Relaxed crystal structures

InSnSe3 (R-3), relaxed in r2SCAN+rVV10:
{"group": "R-3", "cell": {"a": 6.801, "c": 20.346}, "sites": [["In", "6c", 0, 0, 0.3341], ["Sn", "6c", 0, 0, 0.0665], ["Se", "18f", -0.0031, 0.3682, 0.0882]]}

TlSiSe3 (R-3), relaxed in r2SCAN+rVV10:
{"group": "R-3", "cell": {"a": 6.631, "c": 20.296}, "sites": [["Tl", "6c", 0, 0, 0.3327], ["Si", "6c", 0, 0, 0.0572], ["Se", "18f", 0.0012, 0.3283, 0.0902]]}

MgInBr3 (R-3), relaxed in r2SCAN+rVV10:
{"group": "R-3", "cell": {"a": 6.887, "c": 23.018}, "sites": [["In", "6c", 0, 0, 0.1431], ["Mg", "6c", 0, 0, 0.3336], ["Br", "18f", -0.0003, 0.3638, 0.9339]]}

NaMgBr3 (R-3), relaxed in r2SCAN+rVV10:
{"group": "R-3", "cell": {"a": 6.882, "c": 19.565}, "sites": [["Na", "6c", 0, 0, 0.1495], ["Mg", "6c", 0, 0, 0.3382], ["Br", "18f", 0.0076, 0.3659, 0.9222]]}

NaZnBr3 (R-3), relaxed in r2SCAN:
{"group": "R-3", "cell": {"a": 6.816, "c": 19.666}, "sites": [["Na", "6c", 0, 0, 0.1495], ["Zn", "6c", 0, 0, 0.3379], ["Br", "18f", 0.0059, 0.3684, 0.9244]]}

KMgBr3 (R-3), relaxed in r2SCAN:
{"group": "R-3", "cell": {"a": 7.128, "c": 21.724}, "sites": [["K", "6c", 0, 0, 0.1473], ["Mg", "6c", 0, 0, 0.3359], ["Br", "18f", 0.0041, 0.3833, 0.9292]]}

KCdBr3 (R-3), relaxed in r2SCAN:
{"group": "R-3", "cell": {"a": 7.369, "c": 21.594}, "sites": [["K", "6c", 0, 0, 0.1447], ["Cd", "6c", 0, 0, 0.3368], ["Br", "18f", 0.0057, 0.3858, 0.9255]]}

MgPTe3 (R-3), relaxed in r2SCAN:
{"group": "R-3", "cell": {"a": 7.007, "c": 22.228}, "sites": [["Mg", "6c", 0, 0, 0.3302], ["P", "6c", 0, 0, 0.0507], ["Te", "18f", 0.0106, 0.3393, 0.0829]]}

KMgBr3 (R-3), relaxed in r2SCAN+rVV10:
{"group": "R-3", "cell": {"a": 7.073, "c": 21.506}, "sites": [["K", "6c", 0, 0, 0.1484], ["Mg", "6c", 0, 0, 0.3359], ["Br", "18f", 0.0036, 0.381, 0.9288]]}

KMgBr3 (Pnma), relaxed in r2SCAN+rVV10:
{"group": "Pnma", "cell": {"a": 9.246, "b": 4.008, "c": 14.994}, "sites": [["K", "4c", 0.0632, 0.25, 0.1756], ["Mg", "4c", 0.3359, 0.25, 0.945], ["Br", "4c", 0.2179, 0.25, 0.7901], ["Br", "4c", 0.3296, 0.25, 0.5073], ["Br", "4c", 0.4776, 0.25, 0.1023]]}

KMgBr3 (Cmcm), relaxed in r2SCAN+rVV10:
{"group": "Cmcm", "cell": {"a": 3.968, "b": 13.624, "c": 10.181}, "sites": [["K", "4c", 0, 0.2533, 0.25], ["Mg", "4a", 0, 0, 0], ["Br", "4c", 0, 0.942, 0.25], ["Br", "8f", 0, 0.63, 0.453]]}

KMgBr3 (Pnma), relaxed in r2SCAN+rVV10:
{"group": "Pnma", "cell": {"a": 7.472, "b": 10.411, "c": 7.242}, "sites": [["K", "4c", 0.0681, 0.25, 0.9785], ["Mg", "4b", 0, 0, 0.5], ["Br", "4c", 0.4932, 0.25, 0.08], ["Br", "8d", 0.2984, 0.0393, 0.6995]]}
